Relaxed surfaces of ZnNi2Cu (P4/mmm)

Miller indices refer to the conventional cell with roughly a = 3.6 Å, c = 7.1 Å. A slab's termination, or an adsorbate's site, needn't be the most stable one. Unless it was free, the lattice is the bulk crystal's, which may come from another functional.

A (112) slab (10 Cu, 20 Ni and 10 Zn atoms, net moment 5.2 μB), relaxed in RPBE:
40
Lattice="5.1 0 0 0 9.0343 0 0 0 22.6286" pbc="T T F"
Zn 0 1.517 6.976
Cu 1.28 3.823 7.113
Cu 3.82 3.823 7.113
Zn 2.55 6.134 7.063
Ni 2.55 1.524 7.193
Ni 0 6.153 7.221
Ni 1.269 8.336 7.19
Ni 3.831 8.336 7.19
Ni 0 0.104 9.203
Zn 2.55 0.061 9.228
Cu 1.269 2.371 9.208
Cu 3.831 2.371 9.208
Ni 2.55 4.663 9.212
Ni 1.292 6.883 9.227
Ni 3.808 6.883 9.227
Zn 0 4.674 9.252
Cu 1.275 0.918 11.314
Cu 3.825 0.918 11.314
Ni 0 3.202 11.311
Zn 2.55 3.23 11.338
Ni 1.275 5.435 11.314
Ni 3.825 5.435 11.314
Zn 0 7.641 11.291
Ni 2.55 7.669 11.317
Ni 2.55 1.733 13.426
Zn 0 1.776 13.401
Ni 1.258 3.988 13.402
Ni 3.842 3.988 13.402
Ni 0 6.208 13.417
Zn 2.55 6.197 13.377
Cu 1.281 8.5 13.421
Cu 3.819 8.5 13.421
Ni 0 0.313 15.436
Ni 1.281 2.535 15.438
Ni 3.819 2.535 15.438
Ni 2.55 4.718 15.407
Cu 1.27 7.048 15.516
Cu 3.83 7.048 15.516
Zn 0 4.737 15.565
Zn 2.55 0.32 15.652

A (112) slab with C added as an adsorbate (1 C, 20 Cu, 40 Ni and 20 Zn atoms, net moment 8.2 μB), relaxed in RPBE with the first 48 atoms held:
81
Lattice="-10.2001 0 0 -5.1 -9.0343 0 0 0 22.6286" pbc="T T F"
Zn -10.2 -7.517 5.726
Zn -5.1 -7.517 5.726
Zn -7.65 -2.901 5.813
Zn -2.55 -2.901 5.813
Ni -12.75 -7.511 5.943
Ni -7.65 -7.511 5.943
Cu -11.48 -5.211 5.863
Cu -8.92 -5.211 5.863
Cu -6.38 -5.211 5.863
Cu -3.82 -5.211 5.863
Ni -8.931 -0.698 5.94
Ni -6.369 -0.698 5.94
Ni -3.831 -0.698 5.94
Ni -1.269 -0.698 5.94
Ni -10.2 -2.881 5.971
Ni -5.1 -2.881 5.971
Zn -12.75 -8.973 7.978
Zn -7.65 -8.973 7.978
Ni -10.2 -8.93 7.953
Ni -5.1 -8.93 7.953
Cu -11.469 -6.663 7.958
Cu -8.931 -6.663 7.958
Cu -6.369 -6.663 7.958
Cu -3.831 -6.663 7.958
Zn -10.2 -4.361 8.002
Ni -7.65 -4.371 7.962
Zn -5.1 -4.361 8.002
Ni -2.55 -4.371 7.962
Ni -8.908 -2.151 7.977
Ni -6.392 -2.151 7.977
Ni -3.808 -2.151 7.977
Ni -1.292 -2.151 7.977
Zn -10.2 -1.394 10.041
Zn -5.1 -1.394 10.041
Cu -14.025 -8.116 10.064
Cu -11.475 -8.116 10.064
Cu -8.925 -8.116 10.064
Cu -6.375 -8.116 10.064
Zn -12.75 -5.804 10.088
Ni -10.2 -5.833 10.061
Zn -7.65 -5.804 10.088
Ni -5.1 -5.833 10.061
Ni -11.475 -3.599 10.064
Ni -8.925 -3.599 10.064
Ni -6.375 -3.599 10.064
Ni -3.825 -3.599 10.064
Ni -7.65 -1.365 10.067
Ni -2.55 -1.365 10.067
Zn -10.2 -7.258 12.141
Zn -7.648 -2.836 12.119
Zn -2.552 -2.836 12.119
Ni -12.759 -7.3 12.182
Ni -7.641 -7.3 12.182
Zn -5.1 -7.247 12.166
Ni -11.462 -5.048 12.151
Ni -8.938 -5.048 12.151
Ni -6.362 -5.049 12.151
Ni -3.838 -5.049 12.151
Ni -10.2 -2.825 12.164
Ni -5.1 -2.824 12.157
Cu -8.923 -0.527 12.177
Cu -6.381 -0.534 12.159
Cu -3.819 -0.534 12.159
Cu -1.277 -0.527 12.177
Ni -10.2 -8.72 14.177
Ni -11.456 -6.49 14.182
Ni -8.944 -6.49 14.182
Ni -7.67 -4.289 14.153
Ni -2.53 -4.289 14.153
Ni -5.1 -8.797 14.281
Ni -6.436 -6.48 14.277
Ni -3.764 -6.48 14.277
Zn -10.2 -4.295 14.331
Zn -5.1 -4.265 14.273
Cu -8.925 -2.013 14.262
Cu -6.368 -1.985 14.26
Cu -3.832 -1.985 14.26
Cu -1.275 -2.013 14.262
Zn -12.705 -8.735 14.374
Zn -7.695 -8.735 14.374
C -5.1 -7.246 15.136

A (112) slab with O added as an adsorbate (20 Cu, 40 Ni, 1 O and 20 Zn atoms, net moment 8.5 μB), relaxed in RPBE with the first 48 atoms held:
81
Lattice="-10.2001 0 0 -5.1 -9.0343 0 0 0 22.6286" pbc="T T F"
Zn -10.2 -7.517 5.726
Zn -5.1 -7.517 5.726
Zn -7.65 -2.901 5.813
Zn -2.55 -2.901 5.813
Ni -12.75 -7.511 5.943
Ni -7.65 -7.511 5.943
Cu -11.48 -5.211 5.863
Cu -8.92 -5.211 5.863
Cu -6.38 -5.211 5.863
Cu -3.82 -5.211 5.863
Ni -8.931 -0.698 5.94
Ni -6.369 -0.698 5.94
Ni -3.831 -0.698 5.94
Ni -1.269 -0.698 5.94
Ni -10.2 -2.881 5.971
Ni -5.1 -2.881 5.971
Zn -12.75 -8.973 7.978
Zn -7.65 -8.973 7.978
Ni -10.2 -8.93 7.953
Ni -5.1 -8.93 7.953
Cu -11.469 -6.663 7.958
Cu -8.931 -6.663 7.958
Cu -6.369 -6.663 7.958
Cu -3.831 -6.663 7.958
Zn -10.2 -4.361 8.002
Ni -7.65 -4.371 7.962
Zn -5.1 -4.361 8.002
Ni -2.55 -4.371 7.962
Ni -8.908 -2.151 7.977
Ni -6.392 -2.151 7.977
Ni -3.808 -2.151 7.977
Ni -1.292 -2.151 7.977
Zn -10.2 -1.394 10.041
Zn -5.1 -1.394 10.041
Cu -14.025 -8.116 10.064
Cu -11.475 -8.116 10.064
Cu -8.925 -8.116 10.064
Cu -6.375 -8.116 10.064
Zn -12.75 -5.804 10.088
Ni -10.2 -5.833 10.061
Zn -7.65 -5.804 10.088
Ni -5.1 -5.833 10.061
Ni -11.475 -3.599 10.064
Ni -8.925 -3.599 10.064
Ni -6.375 -3.599 10.064
Ni -3.825 -3.599 10.064
Ni -7.65 -1.365 10.067
Ni -2.55 -1.365 10.067
Ni -11.46 -5.052 12.136
Ni -3.84 -5.052 12.136
Zn -7.65 -2.847 12.139
Zn -2.55 -2.841 12.124
Ni -12.75 -7.309 12.164
Ni -7.65 -7.293 12.191
Zn -10.188 -7.245 12.165
Zn -5.112 -7.245 12.165
Ni -8.925 -5.052 12.152
Ni -6.376 -5.052 12.152
Ni -10.194 -2.82 12.158
Ni -5.106 -2.82 12.158
Cu -8.917 -0.53 12.162
Cu -6.383 -0.53 12.162
Cu -3.823 -0.535 12.161
Cu -1.277 -0.535 12.161
Ni -10.205 -8.719 14.178
Ni -5.095 -8.719 14.178
Ni -11.489 -6.512 14.179
Ni -3.811 -6.512 14.179
Ni -2.55 -4.314 14.153
Ni -8.934 -6.511 14.318
Ni -6.366 -6.511 14.318
Zn -10.253 -4.274 14.258
Ni -7.65 -4.283 14.261
Zn -5.047 -4.274 14.258
Cu -8.93 -1.977 14.257
Cu -6.37 -1.977 14.257
Cu -3.831 -1.989 14.266
Cu -1.269 -1.989 14.266
Zn -7.65 -8.783 14.357
Zn -12.75 -8.716 14.395
O -7.65 -5.74 15.379

A (112) slab with O added as an adsorbate (20 Cu, 40 Ni, 1 O and 20 Zn atoms, net moment 10.4 μB), relaxed in RPBE with the first 48 atoms held:
81
Lattice="-10.2001 0 0 -5.1 -9.0343 0 0 0 22.6286" pbc="T T F"
Zn -10.2 -7.517 5.726
Zn -5.1 -7.517 5.726
Zn -7.65 -2.901 5.813
Zn -2.55 -2.901 5.813
Ni -12.75 -7.511 5.943
Ni -7.65 -7.511 5.943
Cu -11.48 -5.211 5.863
Cu -8.92 -5.211 5.863
Cu -6.38 -5.211 5.863
Cu -3.82 -5.211 5.863
Ni -8.931 -0.698 5.94
Ni -6.369 -0.698 5.94
Ni -3.831 -0.698 5.94
Ni -1.269 -0.698 5.94
Ni -10.2 -2.881 5.971
Ni -5.1 -2.881 5.971
Zn -12.75 -8.973 7.978
Zn -7.65 -8.973 7.978
Ni -10.2 -8.93 7.953
Ni -5.1 -8.93 7.953
Cu -11.469 -6.663 7.958
Cu -8.931 -6.663 7.958
Cu -6.369 -6.663 7.958
Cu -3.831 -6.663 7.958
Zn -10.2 -4.361 8.002
Ni -7.65 -4.371 7.962
Zn -5.1 -4.361 8.002
Ni -2.55 -4.371 7.962
Ni -8.908 -2.151 7.977
Ni -6.392 -2.151 7.977
Ni -3.808 -2.151 7.977
Ni -1.292 -2.151 7.977
Zn -10.2 -1.394 10.041
Zn -5.1 -1.394 10.041
Cu -14.025 -8.116 10.064
Cu -11.475 -8.116 10.064
Cu -8.925 -8.116 10.064
Cu -6.375 -8.116 10.064
Zn -12.75 -5.804 10.088
Ni -10.2 -5.833 10.061
Zn -7.65 -5.804 10.088
Ni -5.1 -5.833 10.061
Ni -11.475 -3.599 10.064
Ni -8.925 -3.599 10.064
Ni -6.375 -3.599 10.064
Ni -3.825 -3.599 10.064
Ni -7.65 -1.365 10.067
Ni -2.55 -1.365 10.067
Zn -10.2 -7.258 12.142
Ni -11.457 -5.044 12.145
Ni -8.943 -5.044 12.145
Zn -7.649 -2.837 12.122
Ni -5.1 -2.824 12.144
Zn -2.551 -2.837 12.122
Ni -12.761 -7.287 12.19
Ni -7.639 -7.287 12.19
Zn -5.1 -7.251 12.184
Ni -6.367 -5.059 12.16
Ni -3.833 -5.059 12.16
Ni -10.2 -2.823 12.162
Cu -8.931 -0.526 12.186
Cu -6.383 -0.534 12.154
Cu -3.817 -0.534 12.154
Cu -1.269 -0.526 12.186
Ni -7.664 -4.318 14.148
Ni -2.536 -4.318 14.148
Ni -10.2 -8.719 14.175
Ni -11.474 -6.486 14.176
Ni -8.926 -6.486 14.176
Ni -5.1 -8.766 14.306
Ni -6.41 -6.493 14.32
Ni -3.79 -6.493 14.32
Zn -10.2 -4.295 14.336
Zn -5.1 -4.249 14.254
Cu -8.931 -2.004 14.257
Cu -6.371 -1.99 14.257
Cu -3.829 -1.99 14.257
Cu -1.269 -2.004 14.257
Zn -12.693 -8.748 14.357
Zn -7.707 -8.748 14.357
O -5.1 -7.259 15.375
